Relaxed surfaces of Ca3YO4 (R-3m)

Miller indices refer to the conventional cell with roughly a = 3.4 Å, c = 33.4 Å. A slab's termination, or an adsorbate's site, needn't be the most stable one. Unless it was free, the lattice is the bulk crystal's, which may come from another functional.

A (01-18) slab (15 Ca, 20 O and 5 Y atoms), relaxed in r2SCAN:
40
Lattice="3.3771 0 0 0 13.5855 0 0 0 24.9043" pbc="T T F"
Ca 1.689 1.845 7.627
Ca 1.689 5.19 7.566
Y 1.689 8.633 7.619
Ca 1.689 12.068 7.616
O 0 0.105 7.712
O 0 3.555 7.688
O 0 7.048 7.841
O 0 10.189 7.783
Ca 0 0.156 10.027
O 1.689 1.841 10.01
Ca 0 3.547 10.018
O 1.689 5.268 9.977
O 1.689 8.603 9.981
O 1.689 12.023 10.026
Y 0 6.899 10.135
Ca 0 10.367 10.094
O 0 0.166 12.446
Ca 1.689 1.863 12.395
O 0 3.536 12.419
Y 1.689 5.268 12.452
O 0 6.999 12.485
Ca 1.689 8.672 12.509
O 0 10.369 12.458
Ca 1.689 12.06 12.452
Ca 0 0.168 14.81
Y 0 3.636 14.769
O 1.689 1.932 14.923
O 1.689 5.267 14.927
Ca 0 6.988 14.886
O 1.689 8.694 14.895
Ca 0 10.379 14.877
O 1.689 12.098 14.878
O 0 0.346 17.121
O 0 3.487 17.063
O 0 6.98 17.216
O 0 10.43 17.192
Y 1.689 1.902 17.285
Ca 1.689 5.345 17.338
Ca 1.689 8.69 17.277
Ca 1.689 12.052 17.288

A (0 1 -1 11) slab (30 Ca, 40 O and 10 Y atoms), relaxed in r2SCAN:
80
Lattice="6.7542 0 0 1.6886 15.4512 0 0 0 25.8278" pbc="T T F"
Ca 3.376 1.893 6.755
Ca 6.753 0.485 7.015
O 1.489 1.945 7.836
O 5.263 1.946 7.836
Ca 6.754 3.654 7.772
Y 3.378 6.748 8.491
Y 6.754 6.985 8.475
O 1.569 5.402 8.657
O 5.186 5.402 8.658
O 1.727 8.336 9.045
O 5.027 8.335 9.045
Ca 3.375 10.153 9.18
Ca 6.758 10.231 9.199
O 1.689 11.734 9.589
O 5.067 11.745 9.573
Ca 3.386 13.451 9.588
Ca 6.743 13.475 9.595
Ca 1.709 1.313 9.971
Ca 5.043 1.319 9.972
O 5.066 15.126 10.11
O 1.687 15.156 10.053
O 6.754 3.104 10.611
O 3.378 3.081 10.749
Y 1.69 4.708 10.725
Y 5.065 4.709 10.727
O 3.377 6.284 10.981
O 6.755 6.287 11.102
Ca 1.689 8.078 11.361
Ca 5.066 8.078 11.362
O 3.38 9.711 11.567
O 6.752 9.713 11.561
Ca 1.692 11.417 11.846
Ca 5.062 11.417 11.843
O 3.367 13.1 12.135
O 6.764 13.103 12.133
Ca 1.689 14.734 12.283
Ca 5.065 14.729 12.315
O 1.681 1.036 12.767
O 5.073 1.036 12.767
Y 3.377 2.649 12.935
Y 6.754 2.653 12.893
O 1.696 4.266 13.06
O 5.058 4.266 13.061
Ca 3.377 6.019 13.545
Ca 6.755 6.024 13.513
O 1.698 7.653 13.693
O 5.056 7.651 13.695
Ca 3.374 9.336 13.981
Ca 6.758 9.336 13.985
O 1.686 11.042 14.261
O 5.068 11.04 14.267
Ca 3.376 12.675 14.467
Ca 6.754 12.675 14.466
O 5.065 14.467 14.726
O 1.689 14.469 14.847
Y 1.688 0.594 15.103
Y 5.066 0.593 15.101
O 6.754 2.222 15.079
O 3.377 2.198 15.217
O 6.754 5.627 15.718
O 3.379 5.597 15.775
Ca 1.668 3.989 15.857
Ca 5.088 3.983 15.856
Ca 1.68 7.302 16.239
Ca 5.077 7.279 16.232
O 3.377 9.019 16.239
O 6.753 9.009 16.255
Ca 5.062 10.522 16.629
Ca 1.691 10.6 16.648
O 3.338 12.417 16.783
O 6.793 12.418 16.783
O 3.497 15.352 17.171
O 6.634 15.352 17.17
Y 1.688 14.005 17.337
Y 5.066 13.769 17.353
O 1.888 3.357 17.992
O 4.868 3.356 17.992
Ca 3.378 1.648 18.056
Ca 3.378 4.817 18.812
Ca 6.755 3.409 19.072

A (01-15) slab (24 Ca, 32 O and 8 Y atoms), relaxed in r2SCAN:
64
Lattice="6.7542 0 0 1.6886 12.145 0 0 0 26.0151" pbc="T T F"
Ca 1.691 11.722 7.508
O 3.22 10.237 8.084
O 6.915 10.239 8.082
Ca 5.068 9.003 8.191
Ca 1.689 8.666 8.364
O 3.368 6.944 8.77
O 6.76 6.952 8.777
Y 1.683 5.421 9.009
Y 5.068 5.492 9
O 3.383 3.94 9.444
Ca 1.716 2.118 9.536
Ca 5.044 2.143 9.527
O 6.743 3.971 9.489
O 6.755 0.498 9.811
O 3.38 0.598 10.072
Ca 3.409 10.997 10.23
Ca 6.722 11.003 10.227
O 5.066 9.307 10.605
O 1.69 9.256 10.696
Ca 3.391 7.695 11.027
Ca 6.74 7.7 11.029
O 1.689 5.94 11.248
O 5.064 5.944 11.271
Y 3.37 4.281 11.745
Y 6.761 4.288 11.746
O 1.666 2.63 11.914
O 5.088 2.643 11.92
Ca 3.377 0.973 12.303
Ca 6.754 0.953 12.252
O 3.361 11.469 12.664
O 6.77 11.468 12.662
Ca 1.689 9.788 13
Ca 5.065 9.807 13.015
O 3.393 8.126 13.351
O 6.738 8.127 13.353
Ca 1.689 6.477 13.712
Ca 5.065 6.497 13.763
O 3.4 4.82 14.101
O 6.732 4.807 14.095
Y 1.696 3.169 14.27
Y 5.059 3.162 14.269
O 6.756 1.505 14.744
O 3.376 1.51 14.767
Ca 3.363 11.899 14.988
Ca 6.769 11.894 14.986
O 5.064 10.339 15.319
O 1.689 10.288 15.41
Ca 3.345 8.598 15.785
Ca 6.786 8.591 15.788
O 1.685 6.851 15.943
O 5.065 6.952 16.204
O 5.077 3.478 16.526
Ca 3.35 5.331 16.479
Ca 6.776 5.307 16.488
O 1.682 3.509 16.571
Y 3.383 2.029 17.006
Y 6.751 1.957 17.015
O 1.698 0.505 17.245
O 5.06 0.498 17.238
Ca 5.065 10.929 17.651
Ca 1.686 10.591 17.824
O 3.534 9.357 17.931
O 6.594 9.356 17.933
Ca 5.063 7.872 18.507

A (01-12) slab (12 Ca, 16 O and 4 Y atoms), relaxed in r2SCAN:
32
Lattice="3.3771 0 0 0 11.2934 0 0 0 26.8306" pbc="T T F"
Ca 0 1.496 7.203
O 1.689 0.391 8.349
O 0 5.779 8.688
Y 1.689 4.531 8.79
Ca 0 10.147 9.07
O 1.689 8.788 9.912
O 0 3.113 9.976
Ca 1.689 1.475 10.392
Ca 0 7.224 10.365
O 0 0.028 11.226
O 1.689 5.561 11.326
Y 0 4.146 11.917
Ca 1.689 9.752 11.967
O 1.689 2.701 12.727
O 0 8.202 12.716
Ca 0 0.995 13.398
Ca 1.689 6.764 13.433
O 0 5.058 14.103
O 1.689 10.85 14.114
Y 1.689 3.613 14.913
Ca 0 9.3 14.864
O 0 2.198 15.505
O 1.689 7.731 15.604
Ca 0 6.284 16.438
Ca 1.689 0.535 16.466
O 1.689 4.646 16.855
O 0 10.264 16.918
Ca 1.689 8.905 17.76
Y 0 3.228 18.041
O 1.689 1.98 18.143
O 0 7.368 18.482
Ca 1.689 6.263 19.627

A (0001) slab (3 Ca, 4 O and 1 Y atoms), relaxed in r2SCAN with the first 4 atoms held:
8
Lattice="3.3771 0 0 -1.6886 2.9247 0 0 0 25.001" pbc="T T F"
O 0 1.95 10.41
Ca 0 0 11.833
O 1.689 0.975 13.204
Ca 0 1.95 14.592
O 0 0 8.058
Y 1.689 0.975 8.869
O 0 0 15.986
Ca 1.689 0.975 17.406
